Relaxed structures: R-3m PtCoO2(01-12) on Pnma LaInO3(001)

3 cells of PtCoO2(01-12) on 1 of LaInO3(001), with [01-1-1] along [100]; the film is strained by −2.6% and −3.5% in the plane and +2.8% along its normal. The learned potential PET-MAD placed the film on the substrate, for up to three pairs of terminations. DFT then relaxed up to 6 Å on each side of the interface, with the rest of the substrate held and the rest of the film rigid, and the same atoms of each slab alone.

The interface (15 Co, 14 In, 14 La, 72 O and 15 Pt atoms), relaxed in r2SCAN+rVV10:
130
Lattice="5.9405 0 0 0 8.2268 0 0 0 44.8" pbc="T T F"
O 2 0.188 6.886
O 1.998 3.937 6.882
O 0.218 6.17 7.337
La 2.643 6.176 7.637
La 3.077 2.068 7.663
In 0.108 4.127 7.788
In 0.109 8.217 7.79
O 5.572 2.055 8.056
O 4.167 4.569 8.802
O 4.176 7.763 8.809
O 1.103 4.466 9.646
O 1.112 7.859 9.643
O 2.683 2.055 9.934
La 5.608 6.168 10.458
In 2.987 4.122 10.582
In 2.99 8.218 10.582
La 0.331 2.059 10.698
O 3.254 6.169 11.229
O 4.741 0.528 11.729
O 4.739 3.587 11.729
O 1.791 0.496 12.331
O 1.791 3.617 12.331
O 0.27 6.17 12.797
La 3.288 2.057 13.362
In 0 0 13.451
In 0 4.113 13.451
La 2.652 6.17 13.541
O 5.67 2.057 14.105
O 4.149 4.61 14.572
O 4.149 7.731 14.572
O 1.179 4.61 15.192
O 1.179 7.731 15.192
O 2.7 2.057 15.659
La 5.622 6.17 16.224
In 2.97 0 16.313
In 2.97 4.113 16.313
La 0.318 2.057 16.402
O 3.241 6.17 16.967
O 4.761 0.496 17.433
O 4.761 3.617 17.433
O 1.791 0.496 18.054
O 1.791 3.617 18.054
O 0.27 6.17 18.52
La 3.288 2.057 19.085
In 0 0 19.175
In 0 4.113 19.175
La 2.652 6.17 19.264
O 5.67 2.057 19.829
O 4.149 4.61 20.295
O 4.149 7.731 20.295
O 1.159 4.596 20.915
O 1.159 7.744 20.915
O 2.659 2.056 21.435
La 5.613 6.171 21.944
In 2.942 0.02 22.006
In 2.942 4.093 22.005
La 0.233 2.056 22.203
O 3.201 6.169 22.472
O 4.746 0.366 23.132
O 4.743 3.742 23.134
O 1.763 0.432 23.835
O 1.761 3.68 23.834
O 0.335 6.169 24.348
La 2.789 6.168 24.75
La 3.196 2.059 24.845
In 5.898 4.139 24.988
In 5.899 8.199 24.987
O 5.551 2.055 25.261
O 4.059 4.552 25.876
O 4.064 7.774 25.878
O 2.363 0.748 27.142
O 2.364 3.345 27.14
O 2.341 6.161 27.137
Co 3.459 4.753 27.659
Co 3.459 7.568 27.659
Pt 0.532 0.678 27.823
Co 3.448 2.046 27.84
Pt 0.532 3.414 27.822
Pt 0.515 6.16 27.829
O 4.553 6.16 28.306
O 4.578 0.666 28.375
O 4.578 3.427 28.373
O 2.917 4.79 29.535
O 2.917 7.529 29.535
O 2.917 2.046 29.627
Co 4.015 6.16 30.127
Co 4.02 0.661 30.168
Pt 1.056 2.046 30.22
Co 4.02 3.432 30.168
Pt 1.062 4.788 30.188
Pt 1.062 7.531 30.189
O 5.12 2.046 30.781
O 5.125 4.795 30.77
O 5.124 7.523 30.77
O 3.47 0.673 31.99
O 3.47 3.42 31.99
O 3.47 6.16 31.975
Pt 1.604 0.675 32.584
Co 4.574 2.046 32.584
Pt 1.604 3.417 32.584
Co 4.574 4.788 32.584
Pt 1.604 6.16 32.584
Co 4.574 7.531 32.584
O 5.677 0.675 33.178
O 5.677 3.417 33.178
O 5.677 6.159 33.178
O 4.021 2.045 34.38
O 4.021 4.787 34.38
O 4.021 7.53 34.38
Co 5.114 0.673 34.998
Pt 2.147 2.045 34.952
Co 5.114 3.416 34.998
Pt 2.147 4.787 34.952
Co 5.114 6.158 34.998
Pt 2.147 7.53 34.952
O 0.276 2.044 35.585
O 0.276 4.786 35.585
O 0.276 7.529 35.585
O 4.566 0.671 36.81
O 4.566 3.413 36.81
O 4.566 6.156 36.81
Pt 2.662 0.676 37.331
Pt 2.662 3.418 37.331
Pt 2.662 6.161 37.331
Co 5.737 2.041 37.385
Co 5.737 4.784 37.385
Co 5.737 7.526 37.385
O 0.833 0.67 37.995
O 0.833 3.412 37.995
O 0.833 6.154 37.995

The slab of Pnma LaInO3(001) alone (14 In, 14 La and 42 O atoms), relaxed in r2SCAN+rVV10:
70
Lattice="5.9405 0 0 0 8.2268 0 0 0 32" pbc="T T F"
O 2 0.188 6.574
O 1.998 3.937 6.57
O 0.218 6.17 7.025
La 2.643 6.176 7.325
La 3.077 2.068 7.352
In 0.108 4.127 7.476
In 0.109 8.217 7.479
O 5.572 2.055 7.745
O 4.167 4.569 8.49
O 4.176 7.763 8.498
O 1.103 4.466 9.334
O 1.112 7.859 9.331
O 2.683 2.055 9.622
La 5.608 6.168 10.146
In 2.987 4.122 10.271
In 2.99 8.218 10.27
La 0.331 2.059 10.386
O 3.254 6.169 10.918
O 4.741 0.528 11.417
O 4.739 3.587 11.417
O 1.791 0.496 12.019
O 1.791 3.617 12.019
O 0.27 6.17 12.485
La 3.288 2.057 13.05
In 0 0 13.139
In 0 4.113 13.139
La 2.652 6.17 13.229
O 5.67 2.057 13.793
O 4.149 4.61 14.26
O 4.149 7.731 14.26
O 1.179 4.61 14.88
O 1.179 7.731 14.88
O 2.7 2.057 15.347
La 5.622 6.17 15.912
In 2.97 0 16.001
In 2.97 4.113 16.001
La 0.318 2.057 16.09
O 3.241 6.17 16.655
O 4.761 0.496 17.122
O 4.761 3.617 17.122
O 1.791 0.496 17.742
O 1.791 3.617 17.742
O 0.27 6.17 18.209
La 3.288 2.057 18.773
In 0 0 18.863
In 0 4.113 18.863
La 2.652 6.17 18.952
O 5.67 2.057 19.517
O 4.149 4.61 19.983
O 4.149 7.731 19.983
O 1.196 4.628 20.596
O 1.197 7.712 20.595
O 2.697 2.057 21.106
La 5.624 6.17 21.619
In 2.957 0.002 21.736
In 2.957 4.111 21.735
La 0.329 2.057 21.827
O 3.26 6.17 22.378
O 4.837 0.369 22.675
O 4.836 3.743 22.676
O 1.762 0.46 23.51
O 1.762 3.652 23.509
O 0.378 6.17 24.27
In 5.826 0.018 24.523
In 5.825 4.096 24.523
La 3.281 2.057 24.647
La 2.86 6.171 24.662
O 5.717 2.057 25.025
O 3.931 4.297 25.424
O 3.931 8.043 25.424

The strained slab of R-3m PtCoO2(01-12) alone (15 Co, 30 O and 15 Pt atoms), relaxed in r2SCAN+rVV10:
60
Lattice="5.9405 0 0 0 8.2268 0 0 0 24" pbc="T T F"
O 2.301 0.674 6.57
O 2.301 3.416 6.57
O 2.301 6.159 6.57
Pt 0.464 0.674 7.226
Co 3.332 2.045 7.177
Pt 0.464 3.417 7.226
Co 3.332 4.788 7.177
Pt 0.464 6.159 7.226
Co 3.332 7.53 7.177
O 4.497 0.674 7.76
O 4.497 3.416 7.76
O 4.497 6.159 7.76
O 2.867 2.045 8.993
O 2.867 4.788 8.993
O 2.867 7.53 8.993
Co 3.972 0.674 9.572
Pt 1.004 2.046 9.603
Co 3.971 3.417 9.572
Pt 1.004 4.788 9.603
Co 3.972 6.159 9.572
Pt 1.004 7.53 9.603
O 5.074 2.046 10.187
O 5.074 4.788 10.187
O 5.074 7.53 10.187
O 3.425 0.674 11.402
O 3.425 3.417 11.402
O 3.425 6.159 11.402
Pt 1.558 0.675 12.001
Co 4.527 2.046 12.001
Pt 1.558 3.417 12.001
Co 4.527 4.788 12.001
Pt 1.558 6.159 12.001
Co 4.527 7.53 12.001
O 5.631 0.674 12.594
O 5.631 3.416 12.594
O 5.631 6.159 12.594
O 3.974 2.044 13.796
O 3.974 4.787 13.796
O 3.974 7.529 13.796
Co 5.067 0.672 14.414
Pt 2.1 2.045 14.368
Co 5.067 3.415 14.414
Pt 2.1 4.787 14.368
Co 5.067 6.157 14.414
Pt 2.1 7.529 14.368
O 0.229 2.044 15.001
O 0.229 4.786 15.001
O 0.229 7.528 15.001
O 4.519 0.67 16.226
O 4.519 3.413 16.226
O 4.519 6.155 16.226
Pt 2.615 0.675 16.748
Pt 2.615 3.418 16.748
Pt 2.615 6.16 16.748
Co 5.691 2.041 16.802
Co 5.691 4.783 16.802
Co 5.691 7.525 16.802
O 0.786 0.669 17.411
O 0.786 3.411 17.411
O 0.786 6.154 17.411
